Relaxed structures from a DFT study of CH3CH(CH3)OH adsorbed on Mo(110)

They can include metastable forms and reference structures, such as a clean host or a free molecule. Learned potentials proposed many of the starting structures, and made any amorphous part.

A slab (C3H8Mo64O), relaxed in rev-vdW-DF2 with the first 32 atoms held:
76
Lattice="10.9074 0 0 -3.6358 10.2836 0 0 0 25" pbc="T T F"
Mo 0 0 6
Mo 2.727 0 6
Mo 5.454 0 6
Mo 8.181 0 6
Mo -0.909 2.571 6
Mo 1.818 2.571 6
Mo 4.545 2.571 6
Mo 7.272 2.571 6
Mo -1.818 5.142 6
Mo 0.909 5.142 6
Mo 3.636 5.142 6
Mo 6.363 5.142 6
Mo -2.727 7.713 6
Mo 0 7.713 6
Mo 2.727 7.713 6
Mo 5.454 7.713 6
Mo 0.909 1.285 8.226
Mo 3.636 1.285 8.226
Mo 6.363 1.285 8.226
Mo 9.089 1.285 8.226
Mo 0 3.856 8.226
Mo 2.727 3.856 8.226
Mo 5.454 3.856 8.226
Mo 8.181 3.856 8.226
Mo -0.909 6.427 8.226
Mo 1.818 6.427 8.226
Mo 4.545 6.427 8.226
Mo 7.272 6.427 8.226
Mo -1.818 8.998 8.226
Mo 0.909 8.998 8.226
Mo 3.636 8.998 8.226
Mo 6.363 8.998 8.226
Mo 4.55 2.566 10.449
Mo 5.45 0.004 10.45
Mo 8.184 0.005 10.459
Mo 10.906 -0.001 10.465
Mo -0.907 2.574 10.464
Mo 1.817 2.569 10.463
Mo 7.272 2.575 10.46
Mo -1.819 5.145 10.464
Mo 0.901 5.14 10.458
Mo 6.357 5.149 10.461
Mo 3.635 5.151 10.474
Mo -2.726 7.712 10.465
Mo 0.007 7.707 10.462
Mo 2.728 7.704 10.473
Mo 5.459 7.714 10.464
Mo -0.908 10.28 10.461
Mo 3.652 9.062 12.548
Mo 0.901 1.281 12.605
Mo 3.649 1.265 12.603
Mo 6.353 1.308 12.608
Mo 9.1 1.292 12.603
Mo 2.715 3.807 12.552
Mo 5.449 3.841 12.603
Mo -0.014 3.857 12.608
Mo 8.185 3.861 12.598
Mo -0.872 6.42 12.604
Mo 7.235 6.434 12.605
Mo -1.821 8.997 12.596
Mo 0.923 9.016 12.611
Mo 6.371 8.999 12.615
Mo 4.576 6.375 12.658
Mo 1.789 6.473 12.651
O 3.159 6.491 14.558
H 3.076 7.428 14.864
H 3.165 4.571 15.243
C 3.155 5.561 15.736
H 0.998 5.633 15.856
H 5.311 5.634 15.872
C 1.873 5.77 16.509
C 4.431 5.776 16.518
H 4.466 6.789 16.95
H 1.835 6.778 16.952
H 1.816 5.037 17.327
H 4.484 5.05 17.343

A slab (C3H8Mo64O), relaxed in rev-vdW-DF2 with the first 32 atoms held:
76
Lattice="10.9074 0 0 -3.6358 10.2836 0 0 0 25" pbc="T T F"
Mo 0 0 6
Mo 2.727 0 6
Mo 5.454 0 6
Mo 8.181 0 6
Mo -0.909 2.571 6
Mo 1.818 2.571 6
Mo 4.545 2.571 6
Mo 7.272 2.571 6
Mo -1.818 5.142 6
Mo 0.909 5.142 6
Mo 3.636 5.142 6
Mo 6.363 5.142 6
Mo -2.727 7.713 6
Mo 0 7.713 6
Mo 2.727 7.713 6
Mo 5.454 7.713 6
Mo 0.909 1.285 8.226
Mo 3.636 1.285 8.226
Mo 6.363 1.285 8.226
Mo 9.089 1.285 8.226
Mo 0 3.856 8.226
Mo 2.727 3.856 8.226
Mo 5.454 3.856 8.226
Mo 8.181 3.856 8.226
Mo -0.909 6.427 8.226
Mo 1.818 6.427 8.226
Mo 4.545 6.427 8.226
Mo 7.272 6.427 8.226
Mo -1.818 8.998 8.226
Mo 0.909 8.998 8.226
Mo 3.636 8.998 8.226
Mo 6.363 8.998 8.226
Mo 2.726 0 10.458
Mo 5.45 0.001 10.461
Mo 8.18 -0.001 10.455
Mo 10.892 0.009 10.469
Mo 1.82 2.571 10.462
Mo 4.546 2.573 10.459
Mo 7.286 2.561 10.472
Mo 9.996 2.568 10.465
Mo -1.818 5.143 10.465
Mo 0.909 5.142 10.462
Mo 3.638 5.143 10.463
Mo 6.364 5.141 10.46
Mo -2.727 7.715 10.46
Mo 0 7.713 10.463
Mo 2.729 7.716 10.464
Mo 5.455 7.71 10.462
Mo 0.928 1.304 12.578
Mo 3.635 1.287 12.602
Mo 6.356 1.274 12.578
Mo 0.021 3.879 12.591
Mo 2.734 3.855 12.607
Mo 5.449 3.86 12.601
Mo 8.186 3.878 12.585
Mo -0.91 6.434 12.605
Mo 1.817 6.428 12.603
Mo 4.55 6.419 12.602
Mo 7.274 6.428 12.6
Mo -1.812 8.999 12.599
Mo 0.898 8.998 12.601
Mo 3.622 8.978 12.587
Mo 6.355 8.997 12.583
Mo 9.085 1.282 12.713
O 9.189 1.561 14.949
H 10.022 2.072 15.041
H 5.894 9.132 15.367
H 3.521 10.113 15.36
H 7.234 10.061 16.103
C 7.447 0.469 16.211
C 8.93 0.767 16.171
H 6.853 1.393 16.166
C 6.167 9.812 16.196
H 9.197 1.44 17.003
H 6.016 9.265 17.139
H 3.564 10.215 17.138

A slab (C3H8Mo64O), relaxed in rev-vdW-DF2 with the first 32 atoms held:
76
Lattice="10.9074 0 0 -3.6358 10.2836 0 0 0 25" pbc="T T F"
Mo 0 0 6
Mo 2.727 0 6
Mo 5.454 0 6
Mo 8.181 0 6
Mo -0.909 2.571 6
Mo 1.818 2.571 6
Mo 4.545 2.571 6
Mo 7.272 2.571 6
Mo -1.818 5.142 6
Mo 0.909 5.142 6
Mo 3.636 5.142 6
Mo 6.363 5.142 6
Mo -2.727 7.713 6
Mo 0 7.713 6
Mo 2.727 7.713 6
Mo 5.454 7.713 6
Mo 0.909 1.285 8.226
Mo 3.636 1.285 8.226
Mo 6.363 1.285 8.226
Mo 9.089 1.285 8.226
Mo 0 3.856 8.226
Mo 2.727 3.856 8.226
Mo 5.454 3.856 8.226
Mo 8.181 3.856 8.226
Mo -0.909 6.427 8.226
Mo 1.818 6.427 8.226
Mo 4.545 6.427 8.226
Mo 7.272 6.427 8.226
Mo -1.818 8.998 8.226
Mo 0.909 8.998 8.226
Mo 3.636 8.998 8.226
Mo 6.363 8.998 8.226
Mo 0.002 0.003 10.464
Mo 5.455 0.001 10.459
Mo 8.18 0.001 10.462
Mo 1.818 2.571 10.456
Mo 4.53 2.582 10.469
Mo 7.271 2.571 10.46
Mo 9.995 2.571 10.462
Mo -1.817 5.143 10.459
Mo 0.924 5.131 10.468
Mo 3.635 5.14 10.462
Mo 6.364 5.142 10.464
Mo -2.726 7.712 10.462
Mo 0 7.712 10.459
Mo 2.726 7.715 10.463
Mo 5.453 7.712 10.462
Mo -0.908 10.281 10.462
Mo 0.895 1.265 12.591
Mo 3.627 1.272 12.575
Mo 6.365 1.283 12.602
Mo 9.082 1.287 12.604
Mo -0.007 3.846 12.576
Mo 5.468 3.869 12.58
Mo 8.181 3.858 12.602
Mo -0.911 6.43 12.602
Mo 1.828 6.444 12.579
Mo 7.278 6.427 12.605
Mo 4.559 6.45 12.594
Mo -1.814 8.991 12.604
Mo 0.91 8.998 12.603
Mo 3.633 9.004 12.605
Mo 6.363 8.998 12.604
Mo 2.722 3.853 12.714
O 2.819 3.893 14.92
H 3.194 4.721 15.281
H 1.796 2.221 15.41
H 0.307 4.169 15.79
C 2.175 3.09 15.974
H 4.043 2.111 16.455
C 1.024 3.873 16.571
C 3.235 2.652 16.966
H 1.385 4.782 17.079
H 0.494 3.255 17.311
H 3.665 3.519 17.492
H 2.789 1.986 17.719

A slab (C3H8Mo64O), relaxed in rev-vdW-DF2 with the first 32 atoms held:
76
Lattice="10.9074 0 0 -3.6358 10.2836 0 0 0 25" pbc="T T F"
Mo 0 0 6
Mo 2.727 0 6
Mo 5.454 0 6
Mo 8.181 0 6
Mo -0.909 2.571 6
Mo 1.818 2.571 6
Mo 4.545 2.571 6
Mo 7.272 2.571 6
Mo -1.818 5.142 6
Mo 0.909 5.142 6
Mo 3.636 5.142 6
Mo 6.363 5.142 6
Mo -2.727 7.713 6
Mo 0 7.713 6
Mo 2.727 7.713 6
Mo 5.454 7.713 6
Mo 0.909 1.285 8.226
Mo 3.636 1.285 8.226
Mo 6.363 1.285 8.226
Mo 9.089 1.285 8.226
Mo 0 3.856 8.226
Mo 2.727 3.856 8.226
Mo 5.454 3.856 8.226
Mo 8.181 3.856 8.226
Mo -0.909 6.427 8.226
Mo 1.818 6.427 8.226
Mo 4.545 6.427 8.226
Mo 7.272 6.427 8.226
Mo -1.818 8.998 8.226
Mo 0.909 8.998 8.226
Mo 3.636 8.998 8.226
Mo 6.363 8.998 8.226
Mo 9.087 5.145 10.449
Mo -2.723 7.709 10.45
Mo -0.003 0.007 10.479
Mo 2.722 0.007 10.461
Mo 5.452 0.004 10.461
Mo 1.822 2.57 10.466
Mo 4.546 2.57 10.465
Mo 7.28 2.565 10.463
Mo 9.999 2.562 10.473
Mo 0.913 5.148 10.457
Mo 3.637 5.143 10.466
Mo 6.365 5.138 10.461
Mo 0 7.716 10.458
Mo 2.729 7.716 10.463
Mo 5.455 7.712 10.465
Mo 4.538 10.283 10.458
Mo 0.02 3.925 12.544
Mo 3.603 1.292 12.604
Mo 6.394 1.279 12.606
Mo 9.054 1.328 12.648
Mo 2.735 3.858 12.616
Mo 5.452 3.855 12.597
Mo 8.197 3.875 12.615
Mo 1.829 6.433 12.601
Mo 4.536 6.419 12.603
Mo 7.288 6.402 12.597
Mo -0.919 6.451 12.61
Mo -1.812 8.985 12.598
Mo 0.912 9.003 12.6
Mo 3.614 8.997 12.597
Mo 6.356 8.955 12.568
Mo 0.939 1.23 12.661
O -0.475 1.439 14.578
H -0.577 2.423 14.681
H 7.089 9.074 15.173
H 5.378 9.593 15.396
H 1.703 0.426 15.834
C 6.395 9.654 15.813
C 10.488 0.801 15.942
C 0.988 0.963 16.477
H 9.762 1.38 16.537
H 1.284 2.022 16.518
H 6.389 9.174 16.804
H 1.048 0.546 17.494

A slab (C3H8Mo64O), relaxed in rev-vdW-DF2 with the first 32 atoms held:
76
Lattice="10.9074 0 0 -3.6358 10.2836 0 0 0 25" pbc="T T F"
Mo 0 0 6
Mo 2.727 0 6
Mo 5.454 0 6
Mo 8.181 0 6
Mo -0.909 2.571 6
Mo 1.818 2.571 6
Mo 4.545 2.571 6
Mo 7.272 2.571 6
Mo -1.818 5.142 6
Mo 0.909 5.142 6
Mo 3.636 5.142 6
Mo 6.363 5.142 6
Mo -2.727 7.713 6
Mo 0 7.713 6
Mo 2.727 7.713 6
Mo 5.454 7.713 6
Mo 0.909 1.285 8.226
Mo 3.636 1.285 8.226
Mo 6.363 1.285 8.226
Mo 9.089 1.285 8.226
Mo 0 3.856 8.226
Mo 2.727 3.856 8.226
Mo 5.454 3.856 8.226
Mo 8.181 3.856 8.226
Mo -0.909 6.427 8.226
Mo 1.818 6.427 8.226
Mo 4.545 6.427 8.226
Mo 7.272 6.427 8.226
Mo -1.818 8.998 8.226
Mo 0.909 8.998 8.226
Mo 3.636 8.998 8.226
Mo 6.363 8.998 8.226
Mo 2.711 0.009 10.469
Mo 5.453 0 10.458
Mo 8.177 0.001 10.462
Mo -0.895 2.561 10.472
Mo 1.815 2.567 10.465
Mo 4.547 2.571 10.462
Mo 7.273 2.573 10.459
Mo -1.816 5.141 10.46
Mo 0.908 5.143 10.465
Mo 3.636 5.142 10.462
Mo 6.365 5.143 10.462
Mo -2.725 7.71 10.462
Mo 0 7.715 10.46
Mo 2.727 7.713 10.463
Mo 5.456 7.716 10.464
Mo 7.271 10.282 10.455
Mo 3.655 1.304 12.579
Mo 6.361 1.287 12.602
Mo 9.082 1.274 12.578
Mo 0.004 3.879 12.585
Mo 2.749 3.879 12.591
Mo 5.462 3.855 12.607
Mo 8.176 3.86 12.601
Mo -0.906 6.428 12.6
Mo 1.818 6.434 12.606
Mo 4.544 6.428 12.603
Mo 7.277 6.419 12.602
Mo -1.827 8.998 12.583
Mo 0.915 8.999 12.6
Mo 3.625 8.998 12.601
Mo 6.35 8.978 12.587
Mo 0.907 1.281 12.713
O 1.001 1.586 14.947
H 1.846 2.079 15.038
H -2.362 9.157 15.394
H 6.195 10.198 15.359
H -1.007 10.059 16.136
C 10.131 0.554 16.207
C 0.714 0.813 16.175
H 9.562 1.492 16.151
C -2.08 9.836 16.22
H 0.992 1.488 17.002
H 9.863 0.03 17.136
H -2.253 9.302 17.166
